Relaxed structures from a DFT study of TiN (Fm-3m); in compression along [110]

They can include metastable forms, forms that only their symmetry keeps from distorting, and reference structures, such as a clean host or a free molecule. Many lattices were held, and may come from another functional.

The crystal (TiN), relaxed in r2SCAN with its compressive strain held at 0.8% and its other strains free:
{"group": "Immm", "cell": {"a": 2.968, "b": 3.0, "c": 4.236}, "sites": [["N", "2c", 0, 0, 0.5], ["Ti", "2a", 0, 0, 0]]}

The crystal (TiN), relaxed in r2SCAN with its compressive strain held at 2% and its other strains free:
{"group": "Immm", "cell": {"a": 2.932, "b": 3.012, "c": 4.243}, "sites": [["N", "2c", 0, 0, 0.5], ["Ti", "2a", 0, 0, 0]]}

The crystal (TiN), relaxed in r2SCAN with its compressive strain held at 4% and its other strains free:
{"group": "Immm", "cell": {"a": 2.872, "b": 3.035, "c": 4.253}, "sites": [["N", "2c", 0, 0, 0.5], ["Ti", "2a", 0, 0, 0]]}

The crystal (TiN), relaxed in r2SCAN with its compressive strain held at 6% and its other strains free:
{"group": "Immm", "cell": {"a": 2.813, "b": 3.06, "c": 4.262}, "sites": [["N", "2c", 0, 0, 0.5], ["Ti", "2a", 0, 0, 0]]}

The crystal (TiN), relaxed in r2SCAN with its compressive strain held at 8% and its other strains free:
{"group": "Immm", "cell": {"a": 2.753, "b": 3.087, "c": 4.271}, "sites": [["N", "2c", 0, 0, 0.5], ["Ti", "2a", 0, 0, 0]]}

The crystal (TiN), relaxed in r2SCAN with its compressive strain held at 10% and its other strains free:
{"group": "Immm", "cell": {"a": 2.693, "b": 3.113, "c": 4.275}, "sites": [["N", "2c", 0, 0, 0.5], ["Ti", "2a", 0, 0, 0]]}

The crystal (TiN), relaxed in r2SCAN with its compressive strain held at 12% and its other strains free:
{"group": "Immm", "cell": {"a": 2.633, "b": 3.145, "c": 4.272}, "sites": [["N", "2c", 0, 0, 0.5], ["Ti", "2a", 0, 0, 0]]}

The crystal (TiN), relaxed in r2SCAN with its compressive strain held at 14% and its other strains free:
{"group": "Immm", "cell": {"a": 2.573, "b": 3.182, "c": 4.269}, "sites": [["N", "2c", 0, 0, 0.5], ["Ti", "2a", 0, 0, 0]]}

The crystal (TiN), relaxed in r2SCAN with its compressive strain held at 16% and its other strains free:
{"group": "Immm", "cell": {"a": 2.513, "b": 3.224, "c": 4.264}, "sites": [["N", "2c", 0, 0, 0.5], ["Ti", "2a", 0, 0, 0]]}

The crystal (TiN), relaxed in r2SCAN with its compressive strain held at 18% and its other strains free:
{"group": "Immm", "cell": {"a": 2.453, "b": 3.285, "c": 4.249}, "sites": [["N", "2c", 0, 0, 0.5], ["Ti", "2a", 0, 0, 0]]}

The crystal (TiN), relaxed in r2SCAN with its compressive strain held at 20% and its other strains free:
{"group": "Immm", "cell": {"a": 2.394, "b": 3.342, "c": 4.234}, "sites": [["N", "2c", 0, 0, 0.5], ["Ti", "2a", 0, 0, 0]]}

The crystal (TiN), relaxed in r2SCAN with its compressive strain held at 22% and its other strains free:
{"group": "Immm", "cell": {"a": 2.334, "b": 3.394, "c": 4.247}, "sites": [["N", "2c", 0, 0, 0.5], ["Ti", "2a", 0, 0, 0]]}

The crystal (TiN), relaxed in r2SCAN with its compressive strain held at 24% and its other strains free:
{"group": "Immm", "cell": {"a": 2.274, "b": 3.461, "c": 4.278}, "sites": [["N", "2c", 0, 0, 0.5], ["Ti", "2a", 0, 0, 0]]}

The crystal (TiN), relaxed in r2SCAN with its compressive strain held at 26% and its other strains free:
{"group": "Immm", "cell": {"a": 2.214, "b": 3.519, "c": 4.312}, "sites": [["N", "2c", 0, 0, 0.5], ["Ti", "2a", 0, 0, 0]]}

The crystal (TiN), relaxed in r2SCAN with its compressive strain held at 28% and its other strains free:
{"group": "Immm", "cell": {"a": 2.154, "b": 3.618, "c": 4.346}, "sites": [["N", "2c", 0, 0, 0.5], ["Ti", "2a", 0, 0, 0]]}

The crystal (TiN), relaxed in r2SCAN with its compressive strain held at 27% and its other strains free:
{"group": "Immm", "cell": {"a": 2.184, "b": 3.579, "c": 4.326}, "sites": [["N", "2c", 0, 0, 0.5], ["Ti", "2a", 0, 0, 0]]}

The crystal (TiN), relaxed in r2SCAN with its compressive strain held at 26.5% and its other strains free:
{"group": "Immm", "cell": {"a": 2.199, "b": 3.542, "c": 4.318}, "sites": [["N", "2c", 0, 0, 0.5], ["Ti", "2a", 0, 0, 0]]}

The crystal (TiN), relaxed in r2SCAN with its compressive strain held at 23% and its other strains free:
{"group": "Immm", "cell": {"a": 2.304, "b": 3.423, "c": 4.264}, "sites": [["N", "2c", 0, 0, 0.5], ["Ti", "2a", 0, 0, 0]]}

The crystal (TiN), relaxed in r2SCAN with its compressive strain held at 23.5% and its other strains free:
{"group": "Immm", "cell": {"a": 2.289, "b": 3.439, "c": 4.27}, "sites": [["N", "2c", 0, 0, 0.5], ["Ti", "2a", 0, 0, 0]]}

The crystal (TiN), relaxed in r2SCAN with its compressive strain held at 25.08% and its other strains free:
{"group": "Immm", "cell": {"a": 2.242, "b": 3.484, "c": 4.296}, "sites": [["N", "2c", 0, 0, 0.5], ["Ti", "2a", 0, 0, 0]]}

The crystal (TiN), relaxed in PBEsol with its compressive strain held at 0.8% and its other strains free:
{"group": "Immm", "cell": {"a": 2.949, "b": 2.981, "c": 4.208}, "sites": [["N", "2c", 0, 0, 0.5], ["Ti", "2a", 0, 0, 0]]}

The crystal (TiN), relaxed in PBEsol with its compressive strain held at 2% and its other strains free:
{"group": "Immm", "cell": {"a": 2.913, "b": 2.994, "c": 4.213}, "sites": [["N", "2c", 0, 0, 0.5], ["Ti", "2a", 0, 0, 0]]}

The crystal (TiN), relaxed in PBEsol with its compressive strain held at 4% and its other strains free:
{"group": "Immm", "cell": {"a": 2.854, "b": 3.019, "c": 4.221}, "sites": [["N", "2c", 0, 0, 0.5], ["Ti", "2a", 0, 0, 0]]}

The crystal (TiN), relaxed in PBEsol with its compressive strain held at 6% and its other strains free:
{"group": "Immm", "cell": {"a": 2.794, "b": 3.047, "c": 4.229}, "sites": [["N", "2c", 0, 0, 0.5], ["Ti", "2a", 0, 0, 0]]}

The crystal (TiN), relaxed in PBEsol with its compressive strain held at 8% and its other strains free:
{"group": "Immm", "cell": {"a": 2.735, "b": 3.075, "c": 4.237}, "sites": [["N", "2c", 0, 0, 0.5], ["Ti", "2a", 0, 0, 0]]}

The crystal (TiN), relaxed in PBEsol with its compressive strain held at 10% and its other strains free:
{"group": "Immm", "cell": {"a": 2.675, "b": 3.103, "c": 4.239}, "sites": [["N", "2c", 0, 0, 0.5], ["Ti", "2a", 0, 0, 0]]}

The crystal (TiN), relaxed in PBEsol with its compressive strain held at 12% and its other strains free:
{"group": "Immm", "cell": {"a": 2.616, "b": 3.137, "c": 4.235}, "sites": [["N", "2c", 0, 0, 0.5], ["Ti", "2a", 0, 0, 0]]}

The crystal (TiN), relaxed in PBEsol with its compressive strain held at 14% and its other strains free:
{"group": "Immm", "cell": {"a": 2.556, "b": 3.174, "c": 4.233}, "sites": [["N", "2c", 0, 0, 0.5], ["Ti", "2a", 0, 0, 0]]}

The crystal (TiN), relaxed in PBEsol with its compressive strain held at 16% and its other strains free:
{"group": "Immm", "cell": {"a": 2.497, "b": 3.219, "c": 4.229}, "sites": [["N", "2c", 0, 0, 0.5], ["Ti", "2a", 0, 0, 0]]}

The crystal (TiN), relaxed in PBEsol with its compressive strain held at 18% and its other strains free:
{"group": "Immm", "cell": {"a": 2.437, "b": 3.279, "c": 4.212}, "sites": [["N", "2c", 0, 0, 0.5], ["Ti", "2a", 0, 0, 0]]}

The crystal (TiN), relaxed in PBEsol with its compressive strain held at 20% and its other strains free:
{"group": "Immm", "cell": {"a": 2.378, "b": 3.336, "c": 4.209}, "sites": [["N", "2c", 0, 0, 0.5], ["Ti", "2a", 0, 0, 0]]}

The crystal (TiN), relaxed in PBEsol with its compressive strain held at 22% and its other strains free:
{"group": "Immm", "cell": {"a": 2.319, "b": 3.387, "c": 4.229}, "sites": [["N", "2c", 0, 0, 0.5], ["Ti", "2a", 0, 0, 0]]}

The crystal (TiN), relaxed in PBEsol with its compressive strain held at 24% and its other strains free:
{"group": "Immm", "cell": {"a": 2.259, "b": 3.442, "c": 4.259}, "sites": [["N", "2c", 0, 0, 0.5], ["Ti", "2a", 0, 0, 0]]}

The crystal (TiN), relaxed in PBEsol with its compressive strain held at 26% and its other strains free:
{"group": "Immm", "cell": {"a": 2.2, "b": 3.512, "c": 4.282}, "sites": [["N", "2c", 0, 0, 0.5], ["Ti", "2a", 0, 0, 0]]}

The crystal (TiN), relaxed in PBEsol with its compressive strain held at 28% and its other strains free:
{"group": "Immm", "cell": {"a": 2.14, "b": 3.607, "c": 4.309}, "sites": [["N", "2c", 0, 0, 0.5], ["Ti", "2a", 0, 0, 0]]}

The crystal (TiN), relaxed in PBEsol with its compressive strain held at 27% and its other strains free:
{"group": "Immm", "cell": {"a": 2.17, "b": 3.568, "c": 4.3}, "sites": [["N", "2c", 0, 0, 0.5], ["Ti", "2a", 0, 0, 0]]}

The crystal (TiN), relaxed in PBEsol with its compressive strain held at 26.5% and its other strains free:
{"group": "Immm", "cell": {"a": 2.185, "b": 3.537, "c": 4.29}, "sites": [["N", "2c", 0, 0, 0.5], ["Ti", "2a", 0, 0, 0]]}

The crystal (TiN), relaxed in PBEsol with its compressive strain held at 25.02% and its other strains free:
{"group": "Immm", "cell": {"a": 2.229, "b": 3.474, "c": 4.269}, "sites": [["N", "2c", 0, 0, 0.5], ["Ti", "2a", 0, 0, 0]]}

The crystal (TiN), relaxed in RPBE with its compressive strain held at 0.8% and its other strains free:
{"group": "Immm", "cell": {"a": 2.997, "b": 3.029, "c": 4.277}, "sites": [["N", "2c", 0, 0, 0.5], ["Ti", "2a", 0, 0, 0]]}

The crystal (TiN), relaxed in RPBE with its compressive strain held at 2% and its other strains free:
{"group": "Immm", "cell": {"a": 2.961, "b": 3.041, "c": 4.284}, "sites": [["N", "2c", 0, 0, 0.5], ["Ti", "2a", 0, 0, 0]]}

The crystal (TiN), relaxed in RPBE with its compressive strain held at 4% and its other strains free:
{"group": "Immm", "cell": {"a": 2.9, "b": 3.063, "c": 4.295}, "sites": [["N", "2c", 0, 0, 0.5], ["Ti", "2a", 0, 0, 0]]}

The crystal (TiN), relaxed in RPBE with its compressive strain held at 6% and its other strains free:
{"group": "Immm", "cell": {"a": 2.84, "b": 3.089, "c": 4.305}, "sites": [["N", "2c", 0, 0, 0.5], ["Ti", "2a", 0, 0, 0]]}

The crystal (TiN), relaxed in RPBE with its compressive strain held at 8% and its other strains free:
{"group": "Immm", "cell": {"a": 2.78, "b": 3.115, "c": 4.315}, "sites": [["N", "2c", 0, 0, 0.5], ["Ti", "2a", 0, 0, 0]]}

The crystal (TiN), relaxed in RPBE with its compressive strain held at 10% and its other strains free:
{"group": "Immm", "cell": {"a": 2.719, "b": 3.141, "c": 4.32}, "sites": [["N", "2c", 0, 0, 0.5], ["Ti", "2a", 0, 0, 0]]}

The crystal (TiN), relaxed in RPBE with its compressive strain held at 12% and its other strains free:
{"group": "Immm", "cell": {"a": 2.659, "b": 3.173, "c": 4.317}, "sites": [["N", "2c", 0, 0, 0.5], ["Ti", "2a", 0, 0, 0]]}

The crystal (TiN), relaxed in RPBE with its compressive strain held at 14% and its other strains free:
{"group": "Immm", "cell": {"a": 2.598, "b": 3.209, "c": 4.314}, "sites": [["N", "2c", 0, 0, 0.5], ["Ti", "2a", 0, 0, 0]]}

The crystal (TiN), relaxed in RPBE with its compressive strain held at 16% and its other strains free:
{"group": "Immm", "cell": {"a": 2.538, "b": 3.251, "c": 4.31}, "sites": [["N", "2c", 0, 0, 0.5], ["Ti", "2a", 0, 0, 0]]}

The crystal (TiN), relaxed in RPBE with its compressive strain held at 18% and its other strains free:
{"group": "Immm", "cell": {"a": 2.477, "b": 3.309, "c": 4.297}, "sites": [["N", "2c", 0, 0, 0.5], ["Ti", "2a", 0, 0, 0]]}

The crystal (TiN), relaxed in RPBE with its compressive strain held at 20% and its other strains free:
{"group": "Immm", "cell": {"a": 2.417, "b": 3.369, "c": 4.283}, "sites": [["N", "2c", 0, 0, 0.5], ["Ti", "2a", 0, 0, 0]]}

The crystal (TiN), relaxed in RPBE with its compressive strain held at 22% and its other strains free:
{"group": "Immm", "cell": {"a": 2.357, "b": 3.421, "c": 4.301}, "sites": [["N", "2c", 0, 0, 0.5], ["Ti", "2a", 0, 0, 0]]}

The crystal (TiN), relaxed in RPBE with its compressive strain held at 24% and its other strains free:
{"group": "Immm", "cell": {"a": 2.296, "b": 3.479, "c": 4.347}, "sites": [["N", "2c", 0, 0, 0.5], ["Ti", "2a", 0, 0, 0]]}

The crystal (TiN), relaxed in RPBE with its compressive strain held at 26% and its other strains free:
{"group": "Immm", "cell": {"a": 2.236, "b": 3.549, "c": 4.362}, "sites": [["N", "2c", 0, 0, 0.5], ["Ti", "2a", 0, 0, 0]]}

The crystal (TiN), relaxed in RPBE with its compressive strain held at 28% and its other strains free:
{"group": "Immm", "cell": {"a": 2.175, "b": 3.644, "c": 4.395}, "sites": [["N", "2c", 0, 0, 0.5], ["Ti", "2a", 0, 0, 0]]}

The crystal (TiN), relaxed in RPBE with its compressive strain held at 27% and its other strains free:
{"group": "Immm", "cell": {"a": 2.205, "b": 3.605, "c": 4.377}, "sites": [["N", "2c", 0, 0, 0.5], ["Ti", "2a", 0, 0, 0]]}

The crystal (TiN), relaxed in RPBE with its compressive strain held at 26.5% and its other strains free:
{"group": "Immm", "cell": {"a": 2.221, "b": 3.571, "c": 4.367}, "sites": [["N", "2c", 0, 0, 0.5], ["Ti", "2a", 0, 0, 0]]}

The crystal (TiN), relaxed in RPBE with its compressive strain held at 23% and its other strains free:
{"group": "Immm", "cell": {"a": 2.326, "b": 3.45, "c": 4.321}, "sites": [["N", "2c", 0, 0, 0.5], ["Ti", "2a", 0, 0, 0]]}

The crystal (TiN), relaxed in RPBE with its compressive strain held at 25.25% and its other strains free:
{"group": "Immm", "cell": {"a": 2.258, "b": 3.519, "c": 4.351}, "sites": [["N", "2c", 0, 0, 0.5], ["Ti", "2a", 0, 0, 0]]}
